Relaxed structures from a DFT study of an O vacancy in amorphous Ga-Zn oxide (Ga:Zn = 1:1)

They can include metastable forms and reference structures, such as a clean host or a free molecule. Learned potentials proposed many of the starting structures, and made any amorphous part.

A periodic cell (Ga36O89Zn36, charge +2), relaxed in r2SCAN:
161
Lattice="12.613 0 0 0 12.613 0 0 0 12.613" pbc="T T T"
O 10.273 0.632 0.092
Ga 6.687 10.231 0.229
O 4.274 8.815 0.446
O 8.49 10.963 0.365
O 0.079 7.372 0.572
O 5.988 1.283 0.756
Zn 6.841 3.076 0.802
Zn 4.029 2.085 1.085
O 0.798 3.084 1.087
Zn 9.124 5.049 1.123
O 6.907 8.58 1.125
O 3.809 12.523 1.201
O 11.144 5.031 1.306
Zn 0.369 1.228 1.414
Zn 8.85 8.31 1.396
O 8.533 3.296 1.537
Ga 4.521 5.336 1.541
Zn 9.491 1.66 1.621
Ga 12.139 10.898 1.649
O 5.388 3.775 1.921
O 2.756 5.263 1.868
Ga 5.478 -0.001 2.045
O 6.497 11.146 1.959
O 0.843 12.132 1.997
Ga 4.045 8.228 2.159
Ga 8.889 11.351 2.192
Ga 0.55 7.766 2.295
O 11.327 1.877 2.429
Ga 1.969 3.742 2.368
O 8.668 6.578 2.391
Ga 11.621 3.697 2.51
O 5.273 6.752 2.503
O 10.698 11.636 2.478
Zn 2.611 11.77 2.465
O 8.455 0.425 2.747
O 3.011 2.264 2.718
O 2.317 8.042 2.755
O 12.446 9.444 2.783
O 8.725 9.644 2.94
Zn 6.614 9.535 3.042
Ga 7.004 6.788 3.307
O 4.733 9.388 3.36
Zn 10.432 6.278 3.463
O 12.361 6.657 3.54
O 0.558 3.926 3.568
O 5.299 0.791 3.699
Zn 11.136 0.437 3.755
Zn 5.905 3.757 3.761
O 10.352 4.295 3.825
Zn 7.276 0.86 4.167
O 2.894 11.201 4.213
Ga 3.835 1.831 4.332
O 6.926 5.338 4.432
Zn 8.546 4.094 4.507
O 7.101 8.233 4.479
Ga 12.265 10.029 4.551
Ga 0.585 5.423 4.659
Zn 2.292 7.819 4.684
Ga 8.964 8.946 4.696
O 7.284 2.688 4.758
O 12.468 11.921 4.84
Ga 4.195 10.154 4.914
O 9.75 7.279 4.968
O 4.517 3.407 5.11
O 2.236 5.973 5.121
O 10.54 10.001 5.094
Zn 1.753 12.206 5.349
O 2.498 1.313 5.403
O 10.533 1.556 5.484
O 0.758 8.907 5.497
Zn 10.893 3.489 5.616
O 7.756 12.541 5.844
O 5.664 10.574 5.894
O 3.432 8.819 6.002
Zn 3.408 4.803 6.058
O 12.258 4.769 6.1
Zn 6.415 5.796 6.273
Zn 11.895 0.314 6.426
Zn 6.084 2.639 6.364
O 9.338 4.607 6.373
O 8.4 9.661 6.375
Ga 9.143 0.855 6.591
Ga 9.393 6.466 6.552
Zn 6.665 8.911 6.557
Ga 9.987 10.392 6.81
Ga 6.234 12.049 6.812
O 5.284 1.025 6.933
Ga 1.816 9.416 6.902
O 7.711 6.975 7.114
O 1.726 11.2 7.064
Zn 2.393 1.96 7.183
O 4.612 5.964 7.265
O 10.286 12.156 7.326
O 2.467 3.819 7.416
O 6.576 4.182 7.379
O 0.514 1.11 7.604
Zn 4.111 7.839 7.719
Ga 12.064 5.354 7.81
O 10.814 6.726 7.767
O 8.474 1.933 7.859
Zn 8.428 3.868 7.919
O 10.976 9.738 8.166
O 2.26 8.385 8.336
O 5.798 8.66 8.356
Ga 1.483 12.295 8.523
O 2.981 0.694 8.605
Ga 5.209 4.732 8.626
O 11.319 3.898 8.665
O 5.93 11.847 8.673
Ga 4.795 0.876 8.774
O 0.927 5.846 8.815
Zn 12.312 2.203 8.959
O 4.885 2.897 9.037
Zn 7.216 7.374 8.999
Ga 10.753 8.142 8.976
Ga 2.047 4.34 9.088
Zn 11.038 11.535 9.249
Ga 1.214 7.538 9.587
Zn 8.946 1.7 9.671
O 6.406 5.715 9.713
O 9.061 7.837 9.726
Zn 6.038 10.211 9.672
O 0.272 11.688 9.678
O 10.832 1.127 9.834
O 1.248 2.939 9.957
O 8.823 3.863 9.959
O 3.567 4.872 10.048
O 12.205 8.198 10.128
Ga 10.655 4.21 10.37
O 9.564 11.018 10.381
O 4.747 0.994 10.744
Ga 4.477 2.972 10.835
Ga 7.329 4.644 10.888
O 2.404 7.493 10.992
Zn 8.78 9.382 10.99
O 8.005 0.815 11.081
O 11.059 5.832 11.121
O 6.783 9.086 11.123
O 2.559 10.885 11.303
Zn 9.413 6.798 11.407
Zn 0.813 11.668 11.527
Ga 6.317 0.622 11.643
Ga 11.441 1.43 11.557
O 11.555 3.245 11.629
O 6.195 3.361 11.557
Ga 2.97 5.835 11.594
O 5.803 11.436 11.744
Ga 9.193 12.137 11.742
Ga 1.275 3.035 11.839
Zn 2.907 9.141 11.792
O 1.294 5.016 11.859
Zn 3.89 12.02 11.889
O 0.578 1.03 12.004
Zn 11.792 8.707 12.015
O 3.21 2.916 12.162
O 8.061 5.696 12.192
O 4.616 6.03 12.428
Zn 5.797 7.636 12.361
O 9.859 8.411 12.4
O 12.235 10.491 12.513
Ga 12.28 5.653 12.552

A periodic cell (Ga36O89Zn36, charge +2), relaxed in HSE06:
161
Lattice="12.613 0 0 0 12.613 0 0 0 12.613" pbc="T T T"
O 10.267 0.643 0.083
Ga 6.702 10.255 0.233
O 8.492 10.981 0.373
O 4.235 8.81 0.466
O 0.074 7.36 0.585
O 5.986 1.288 0.753
Zn 6.831 3.084 0.801
Zn 4.025 2.089 1.085
O 0.814 3.077 1.079
Zn 9.129 5.036 1.123
O 6.896 8.602 1.119
O 3.811 12.534 1.21
O 11.151 5.017 1.309
Zn 0.361 1.226 1.403
Zn 8.833 8.306 1.392
O 8.532 3.285 1.518
Ga 4.517 5.345 1.532
Zn 9.491 1.655 1.628
Ga 12.158 10.889 1.653
O 5.39 3.794 1.917
O 2.762 5.261 1.878
Ga 5.479 0.008 2.04
O 6.495 11.159 1.963
O 0.843 12.135 2.001
Ga 4.036 8.223 2.177
Ga 8.907 11.348 2.195
Ga 0.55 7.761 2.303
O 11.332 1.879 2.433
Ga 1.966 3.746 2.362
O 8.661 6.575 2.387
Ga 11.615 3.694 2.52
O 5.279 6.757 2.489
O 10.713 11.626 2.467
Zn 2.609 11.774 2.466
O 3.017 2.281 2.72
O 8.481 0.412 2.771
O 2.313 8.03 2.769
O 12.463 9.443 2.792
O 8.731 9.646 2.935
Zn 6.609 9.54 3.03
Ga 7.003 6.787 3.306
O 4.734 9.376 3.373
Zn 10.429 6.271 3.468
O 12.359 6.655 3.545
O 0.556 3.932 3.558
Zn 11.147 0.427 3.748
O 5.299 0.805 3.688
Zn 5.893 3.765 3.761
O 10.343 4.289 3.826
Zn 7.278 0.86 4.168
O 2.914 11.208 4.213
Ga 3.832 1.834 4.327
O 6.917 5.344 4.431
Zn 8.534 4.1 4.519
O 7.107 8.236 4.46
Ga 12.27 10.026 4.555
O 7.273 2.692 4.748
Ga 0.58 5.419 4.657
Zn 2.281 7.813 4.7
Ga 8.964 8.941 4.684
O 12.473 11.915 4.848
Ga 4.198 10.151 4.917
O 9.744 7.277 4.966
O 4.509 3.406 5.107
O 2.225 5.967 5.125
O 10.548 9.984 5.091
O 2.502 1.308 5.397
Zn 1.765 12.197 5.353
O 10.529 1.55 5.492
O 0.761 8.917 5.51
Zn 10.888 3.49 5.617
O 5.653 10.585 5.905
O 7.743 12.553 5.858
O 3.433 8.822 6.005
Zn 3.398 4.802 6.068
O 12.255 4.771 6.097
Zn 6.423 5.788 6.282
Zn 11.887 0.318 6.423
Zn 6.07 2.643 6.35
O 9.334 4.61 6.373
O 8.406 9.666 6.353
Ga 9.397 6.466 6.547
Ga 9.144 0.844 6.596
Zn 6.672 8.932 6.554
Ga 9.991 10.383 6.797
Ga 6.221 12.06 6.817
O 5.28 1.033 6.947
Ga 1.825 9.418 6.907
O 7.719 6.974 7.105
O 1.741 11.198 7.071
Zn 2.385 1.957 7.176
O 4.615 5.956 7.27
O 10.284 12.142 7.317
O 2.456 3.815 7.421
O 6.574 4.174 7.382
O 0.51 1.106 7.603
Zn 4.109 7.832 7.721
Ga 12.066 5.354 7.805
O 10.814 6.723 7.761
O 8.493 1.926 7.863
Zn 8.425 3.854 7.914
O 10.956 9.728 8.163
O 2.256 8.379 8.333
O 5.802 8.654 8.348
Ga 1.481 12.299 8.516
O 2.976 0.694 8.607
Ga 5.213 4.73 8.628
O 11.33 3.906 8.667
O 5.917 11.849 8.671
Ga 4.784 0.877 8.778
O 0.926 5.845 8.81
Zn 12.317 2.204 8.965
O 4.87 2.906 9.04
Zn 7.221 7.364 8.985
Ga 10.751 8.134 8.971
Ga 2.049 4.341 9.09
Zn 11.036 11.52 9.244
Ga 1.208 7.534 9.581
Zn 8.953 1.703 9.678
O 6.419 5.703 9.706
O 9.062 7.835 9.723
Zn 6.03 10.206 9.655
O 0.272 11.687 9.666
O 10.837 1.134 9.84
O 1.248 2.949 9.963
O 8.835 3.861 9.957
O 3.562 4.886 10.043
O 12.2 8.192 10.119
Ga 10.665 4.212 10.368
O 9.576 11.018 10.396
O 4.758 1.001 10.738
Ga 4.488 2.97 10.836
Ga 7.344 4.64 10.882
O 2.388 7.495 10.987
Zn 8.779 9.381 10.988
O 7.999 0.801 11.072
O 11.068 5.825 11.129
O 6.779 9.116 11.125
O 2.564 10.889 11.309
Zn 9.426 6.799 11.4
O 6.203 3.368 11.548
Zn 0.811 11.66 11.514
Ga 6.317 0.625 11.646
Ga 11.44 1.438 11.558
O 11.558 3.247 11.623
Ga 2.965 5.842 11.582
Ga 9.193 12.142 11.743
Ga 1.284 3.038 11.839
Zn 2.883 9.14 11.8
O 5.798 11.452 11.767
O 1.3 5.016 11.871
Zn 3.892 12.021 11.902
O 0.57 1.027 12.001
Zn 11.79 8.693 12.02
O 3.218 2.913 12.151
O 8.091 5.677 12.178
O 4.6 6.045 12.426
Zn 5.762 7.673 12.374
O 9.852 8.411 12.399
O 12.269 10.466 12.526
Ga 12.284 5.643 12.558

A periodic cell (Ga36O89Zn36, charge +2), relaxed in r2SCAN:
161
Lattice="12.613 0 0 0 12.613 0 0 0 12.613" pbc="T T T"
O 4.43 5.889 0.015
O 4.373 8.822 0.097
O 10.324 0.675 0.154
Zn 6.19 6.827 0.37
O 8.41 11.05 0.379
O 12.549 7.415 0.571
O 2.236 10.154 0.831
O 6.501 1.048 0.867
Zn 6.805 2.986 0.859
O 6.941 8.585 0.97
O 0.863 3.045 1.145
Zn 9.133 5.062 1.134
O 3.86 0.121 1.187
Zn 3.924 2.153 1.246
Zn 8.932 8.425 1.329
Zn 0.166 1.225 1.355
O 11.149 5.014 1.36
Ga 0.53 10.642 1.376
O 8.525 3.312 1.527
Zn 9.477 1.683 1.627
Ga 4.404 5.218 1.744
Ga 3.427 9.047 1.714
O 5.242 3.523 1.938
Ga 5.531 12.573 2.028
O 5.797 6.334 2.248
Ga 8.504 11.312 2.167
O 0.698 12.254 2.188
O 8.8 6.627 2.33
Ga 0.461 7.752 2.289
O 11.284 1.895 2.486
O 2.825 5.049 2.528
Ga 1.896 3.536 2.598
Ga 11.566 3.712 2.613
O 2.279 7.889 2.585
Zn 2.545 12.465 2.637
O 12.445 9.512 2.679
O 6.705 11.335 2.688
Zn 6.455 9.372 2.796
O 8.952 9.644 2.834
O 2.857 1.969 2.911
O 9.1 0.235 3.016
O 4.563 9.464 3.072
Ga 7.217 6.643 3.371
Zn 10.451 6.272 3.472
O 12.363 6.644 3.565
O 5.348 0.843 3.682
Zn 5.987 3.671 3.731
O 0.47 3.866 3.717
Zn 10.962 0.564 3.901
O 10.348 4.314 3.916
Zn 7.368 0.687 4.103
O 2.824 11.321 4.154
O 7.089 8.258 4.298
Ga 12.287 10.135 4.45
Ga 3.927 1.768 4.504
O 7.026 5.233 4.521
Zn 2.42 7.746 4.494
Zn 8.615 3.97 4.649
Ga 8.987 8.973 4.586
O 7.347 2.557 4.705
Ga 0.595 5.443 4.718
Ga 4.152 10.222 4.717
O 9.675 7.274 4.93
O 12.396 12.01 4.861
O 10.561 10.038 5.003
O 4.573 3.422 5.089
O 2.195 6.037 5.282
O 0.813 8.996 5.318
O 10.414 1.635 5.534
Zn 1.733 12.194 5.491
O 2.598 1.237 5.563
Zn 10.992 3.472 5.757
O 3.469 8.809 5.803
O 5.601 10.601 5.754
O 7.757 12.511 5.855
Zn 3.409 4.758 6.027
O 12.253 4.838 6.161
Zn 6.178 2.662 6.341
Zn 6.419 5.733 6.324
Zn 6.643 8.896 6.333
O 8.39 9.668 6.251
Zn 11.899 0.386 6.51
O 9.355 4.599 6.464
Ga 9.38 6.469 6.537
Ga 9.085 0.887 6.632
Ga 1.865 9.373 6.742
Ga 9.965 10.428 6.71
Ga 6.146 12.085 6.673
O 5.272 1.094 6.881
O 7.697 6.986 7.065
O 4.62 5.924 7.22
O 1.911 11.129 7.183
O 0.303 1.679 7.295
Zn 2.229 1.935 7.298
O 10.257 12.176 7.302
O 2.631 3.788 7.49
O 6.553 4.149 7.466
Zn 4.059 7.761 7.555
O 10.798 6.785 7.734
O 8.387 1.942 7.905
Ga 12.008 5.387 7.867
Zn 8.423 3.887 8.006
O 5.751 8.607 8.095
O 10.939 9.768 8.081
O 2.252 8.35 8.209
O 5.871 11.883 8.538
O 3.013 0.711 8.682
Ga 4.832 0.949 8.749
O 11.254 3.955 8.729
Ga 5.114 4.737 8.673
O 0.89 5.855 8.843
Zn 7.167 7.396 8.942
Ga 10.712 8.195 8.937
Ga 2.012 11.833 8.903
Zn 12.323 2.206 8.983
Ga 2.05 4.371 9.089
Zn 11.085 11.543 9.139
O 4.884 2.889 9.167
Zn 6.004 10.163 9.216
O 0.289 12.011 9.45
Ga 1.199 7.568 9.514
Zn 8.893 1.649 9.697
O 6.371 5.737 9.709
O 9.024 7.859 9.678
O 10.8 1.218 9.864
O 1.223 3.02 10.018
O 3.535 5.06 9.977
O 8.781 3.881 10.054
O 12.19 8.251 10.059
Ga 10.624 4.233 10.423
O 9.857 10.975 10.487
O 6.802 9.249 10.692
O 2.585 11.13 10.681
O 4.936 0.891 10.814
Ga 7.277 4.675 10.893
Zn 8.742 9.485 10.906
O 8.043 0.556 10.984
Ga 4.597 2.793 10.969
O 2.33 7.62 10.965
O 10.961 5.859 11.203
Zn 0.652 11.798 11.318
Zn 9.327 6.859 11.375
Ga 2.964 5.966 11.541
Ga 11.414 1.523 11.563
Zn 2.763 9.379 11.625
O 11.54 3.325 11.717
O 6.217 3.403 11.661
Ga 6.455 0.315 11.776
Ga 9.333 12.071 11.821
Ga 1.325 3.103 11.895
Zn 11.742 8.776 11.949
Zn 3.765 12.108 11.883
O 0.55 1.059 12.002
O 1.329 5.082 11.987
O 3.235 2.834 12.182
O 7.879 5.827 12.241
O 5.583 11.355 12.208
O 9.822 8.484 12.289
Ga 6.037 9.61 12.339
O 12.276 10.577 12.397
Ga 12.244 5.666 12.581

A periodic cell (Ga36O89Zn36, charge +2), relaxed in HSE06:
161
Lattice="12.613 0 0 0 12.613 0 0 0 12.613" pbc="T T T"
O 4.427 5.903 0.009
O 10.335 0.682 0.144
O 4.366 8.836 0.105
Zn 6.206 6.819 0.371
O 8.42 11.068 0.39
O 12.546 7.401 0.581
O 2.232 10.144 0.848
O 6.494 1.046 0.86
Zn 6.806 2.981 0.853
O 6.932 8.59 0.967
O 0.877 3.036 1.131
Zn 9.137 5.057 1.137
O 3.871 0.12 1.187
Zn 3.926 2.153 1.245
Zn 0.164 1.223 1.347
Zn 8.921 8.434 1.332
O 11.154 5.001 1.361
Ga 0.528 10.634 1.383
O 8.53 3.305 1.509
Zn 9.486 1.679 1.622
Ga 4.409 5.217 1.727
Ga 3.421 9.04 1.722
O 5.247 3.528 1.93
Ga 5.534 12.584 2.032
O 5.805 6.323 2.241
Ga 8.494 11.316 2.174
O 0.706 12.251 2.171
O 8.798 6.626 2.33
Ga 0.459 7.749 2.293
O 11.289 1.898 2.488
O 2.834 5.038 2.504
Ga 1.891 3.541 2.585
Ga 11.558 3.711 2.62
O 2.272 7.887 2.591
Zn 2.547 12.455 2.625
O 12.451 9.509 2.687
O 6.694 11.333 2.675
Zn 6.441 9.374 2.792
O 8.958 9.655 2.837
O 2.853 1.977 2.903
O 9.09 0.238 3.018
O 4.551 9.452 3.083
Ga 7.216 6.647 3.366
Zn 10.447 6.271 3.48
O 12.359 6.645 3.568
O 5.346 0.856 3.676
Zn 5.971 3.683 3.733
O 0.469 3.875 3.7
Zn 10.956 0.573 3.905
O 10.338 4.309 3.916
Zn 7.368 0.704 4.114
O 2.842 11.333 4.157
O 7.092 8.259 4.284
Ga 3.916 1.773 4.488
O 7.015 5.246 4.519
Zn 2.414 7.747 4.503
Ga 12.29 10.132 4.455
Ga 8.986 8.972 4.578
O 7.334 2.571 4.703
Zn 8.596 3.988 4.656
Ga 0.589 5.441 4.712
Ga 4.152 10.222 4.721
O 9.666 7.274 4.932
O 12.396 12.004 4.862
O 10.57 10.017 5.01
O 4.56 3.419 5.083
O 2.192 6.025 5.26
O 0.821 9.008 5.329
O 10.413 1.63 5.547
Zn 1.745 12.19 5.495
O 2.604 1.237 5.558
Zn 10.972 3.485 5.754
O 3.47 8.813 5.807
O 5.591 10.615 5.76
O 7.744 12.529 5.867
Zn 3.399 4.76 6.041
O 12.253 4.837 6.155
O 8.391 9.679 6.23
Zn 6.152 2.667 6.33
Zn 6.424 5.731 6.335
Zn 6.645 8.918 6.331
Zn 11.889 0.382 6.507
O 9.346 4.605 6.465
Ga 9.379 6.472 6.537
Ga 9.086 0.876 6.643
Ga 1.874 9.377 6.749
Ga 9.967 10.415 6.703
Ga 6.138 12.094 6.683
O 5.272 1.098 6.9
O 7.701 6.987 7.065
O 4.62 5.92 7.227
O 1.92 11.126 7.193
O 0.32 1.63 7.322
Zn 2.236 1.929 7.295
O 10.253 12.159 7.297
O 2.613 3.788 7.495
O 6.545 4.143 7.468
Zn 4.06 7.76 7.563
O 10.797 6.78 7.728
O 8.409 1.935 7.915
Ga 12.015 5.393 7.858
Zn 8.413 3.874 8.002
O 5.754 8.609 8.091
O 10.915 9.753 8.082
O 2.247 8.345 8.207
O 5.867 11.883 8.541
O 3.015 0.702 8.691
O 11.266 3.969 8.728
Ga 5.114 4.739 8.679
Ga 4.829 0.948 8.756
O 0.892 5.858 8.835
Zn 7.168 7.394 8.937
Ga 10.711 8.181 8.935
Ga 2.004 11.835 8.909
Zn 12.327 2.223 8.978
Ga 2.053 4.377 9.092
Zn 11.08 11.516 9.138
O 4.87 2.897 9.172
Zn 5.998 10.161 9.218
Ga 1.198 7.566 9.512
O 0.286 11.96 9.457
Zn 8.906 1.649 9.707
O 6.379 5.73 9.705
O 9.028 7.856 9.679
O 10.811 1.234 9.866
O 1.226 3.034 10.024
O 3.531 5.08 9.97
O 8.79 3.891 10.051
O 12.187 8.24 10.052
Ga 10.632 4.236 10.418
O 9.845 10.984 10.492
O 6.801 9.255 10.696
O 2.589 11.135 10.688
O 4.954 0.898 10.81
Ga 7.288 4.676 10.889
Zn 8.745 9.484 10.907
O 8.048 0.561 10.995
Ga 4.613 2.791 10.972
O 2.323 7.623 10.964
O 10.964 5.852 11.21
Zn 0.652 11.791 11.324
Zn 9.338 6.861 11.373
Ga 2.962 5.973 11.536
Ga 11.423 1.533 11.558
Zn 2.756 9.382 11.637
O 11.541 3.33 11.711
O 6.226 3.412 11.654
Ga 6.462 0.309 11.776
Ga 9.337 12.078 11.827
Ga 1.34 3.107 11.893
Zn 3.779 12.119 11.874
O 0.548 1.056 11.994
O 1.335 5.084 11.992
Zn 11.742 8.762 11.954
O 3.247 2.83 12.174
O 7.888 5.824 12.234
O 5.589 11.353 12.183
O 9.817 8.482 12.292
Ga 6.028 9.61 12.335
O 12.288 10.559 12.404
Ga 12.246 5.655 12.584

A periodic cell (Ga36O89Zn36), relaxed in r2SCAN:
161
Lattice="12.613 0 0 0 12.613 0 0 0 12.613" pbc="T T T"
O 4.529 8.738 0.04
O 10.388 0.822 0.108
O 2.557 10.483 0.198
Zn 6.14 6.956 0.388
O 12.591 7.478 0.549
O 8.719 10.982 0.607
O 6.525 1.174 0.799
Zn 6.784 3.111 0.858
O 7.003 8.651 1.035
O 0.845 3.171 1.095
Zn 9.091 5.281 1.128
O 3.908 0.154 1.201
Zn 0.016 1.384 1.304
Zn 3.967 2.141 1.313
O 11.14 5.055 1.27
Zn 8.968 8.678 1.335
O 8.511 3.517 1.442
Zn 9.4 1.849 1.48
Ga 3.422 9.319 1.479
O 0.807 12.286 1.635
Ga 4.387 5.286 1.734
Ga 12.029 11.041 1.778
Ga 5.64 12.551 1.92
O 5.215 3.597 1.959
O 5.768 6.407 2.257
Ga 0.455 7.91 2.262
O 11.215 2.087 2.433
O 8.784 6.76 2.401
Ga 8.797 11.492 2.389
O 2.779 5.168 2.477
O 2.28 8.197 2.45
Zn 2.495 12.383 2.531
Ga 1.85 3.644 2.563
Ga 11.495 3.874 2.63
O 6.855 11.477 2.745
O 12.371 9.549 2.821
Zn 6.566 9.557 2.847
O 10.692 11.739 2.756
O 8.742 0.715 2.942
O 2.751 2.049 2.885
O 4.592 9.741 2.852
O 8.827 9.667 3.02
Ga 7.168 6.779 3.401
Zn 10.406 6.448 3.54
O 12.344 6.739 3.521
O 5.257 0.946 3.557
O 0.426 3.991 3.695
Zn 10.628 0.756 3.772
Zn 5.924 3.784 3.762
O 10.28 4.46 3.936
Zn 7.169 0.864 4.05
O 2.791 11.382 4.124
Ga 3.841 1.801 4.436
Zn 2.43 7.805 4.369
O 6.968 8.341 4.406
O 6.954 5.353 4.548
Ga 12.243 10.098 4.628
Ga 4.157 10.283 4.591
Zn 8.534 4.11 4.673
Ga 0.541 5.549 4.729
O 7.267 2.702 4.796
Ga 8.931 9.019 4.76
O 4.48 3.462 5.068
O 9.566 7.286 5.052
O 12.573 11.867 5.066
O 2.185 6.102 5.212
O 10.552 9.941 5.26
O 0.834 8.906 5.354
O 10.444 1.686 5.511
O 2.626 1.242 5.602
Zn 1.803 12.172 5.625
Zn 10.897 3.576 5.725
O 3.519 8.827 5.681
O 5.548 10.681 5.712
O 7.698 12.604 5.74
Zn 3.306 4.761 6.036
O 12.212 4.89 6.171
Zn 6.03 2.752 6.356
Zn 6.4 5.758 6.39
Zn 6.536 9.003 6.388
O 8.335 9.717 6.44
Zn 11.812 0.318 6.484
Ga 9.013 0.97 6.513
O 9.289 4.598 6.532
Ga 9.301 6.468 6.661
Ga 1.944 9.349 6.709
Ga 6.157 12.131 6.652
O 5.256 1.129 6.894
Ga 9.928 10.483 6.914
O 4.563 5.874 7.212
O 7.632 7.015 7.173
O 2.063 11.055 7.297
O 10.096 12.265 7.33
Zn 2.296 1.813 7.395
O 2.476 3.733 7.439
O 0.434 1.235 7.496
O 6.54 4.159 7.537
Zn 4.048 7.709 7.55
O 10.781 6.793 7.781
Ga 11.927 5.338 7.922
O 8.514 1.854 8.011
Zn 8.403 3.786 8.128
O 5.631 8.673 8.126
O 2.249 8.271 8.163
O 11.06 9.863 8.21
O 6.014 11.93 8.511
O 11.251 3.838 8.729
Ga 5.095 4.755 8.723
O 3.095 0.642 8.796
Ga 4.919 0.916 8.777
O 0.838 5.844 8.828
Zn 12.372 2.157 8.951
Zn 7.087 7.535 9.015
Ga 10.738 8.231 8.959
Ga 2.012 4.375 9.052
Ga 2.364 11.6 9.061
O 4.84 2.884 9.183
Zn 9.217 0.674 9.345
Zn 5.539 10.246 9.318
Ga 1.184 7.545 9.493
Zn 11.646 11.325 9.583
O 9.047 7.881 9.676
O 11.123 0.763 9.809
O 6.24 5.869 9.752
O 3.494 5.088 9.901
O 1.187 3.07 10.031
O 8.765 4.313 9.989
O 12.189 8.208 10.12
O 0.897 11.359 10.139
O 3.724 10.738 10.161
Ga 10.55 3.955 10.498
O 9.978 10.922 10.522
O 6.807 9.372 10.654
O 5.091 0.835 10.818
Ga 7.241 4.841 10.897
O 2.349 7.567 10.914
Zn 8.762 9.479 10.865
O 8.225 0.324 10.973
Ga 4.702 2.707 10.994
O 11.031 5.625 11.204
Zn 9.45 6.768 11.304
Zn 3.118 9.253 11.286
Ga 11.291 1.775 11.397
Ga 2.985 5.926 11.507
O 6.254 3.484 11.632
Ga 6.623 0.33 11.767
O 0.441 1.311 11.94
Ga 1.461 3.029 11.893
O 1.356 5.069 11.956
Zn 11.73 8.854 11.991
Zn 3.921 11.83 11.991
Ga 9.571 11.959 11.972
Zn 0.915 11.729 12.08
O 3.321 2.803 12.19
O 7.838 5.99 12.242
O 9.824 8.406 12.28
Ga 6.168 9.642 12.358
O 5.803 11.413 12.516
Ga 12.316 5.735 12.573
O 4.439 5.877 12.596
O 11.948 10.657 12.611
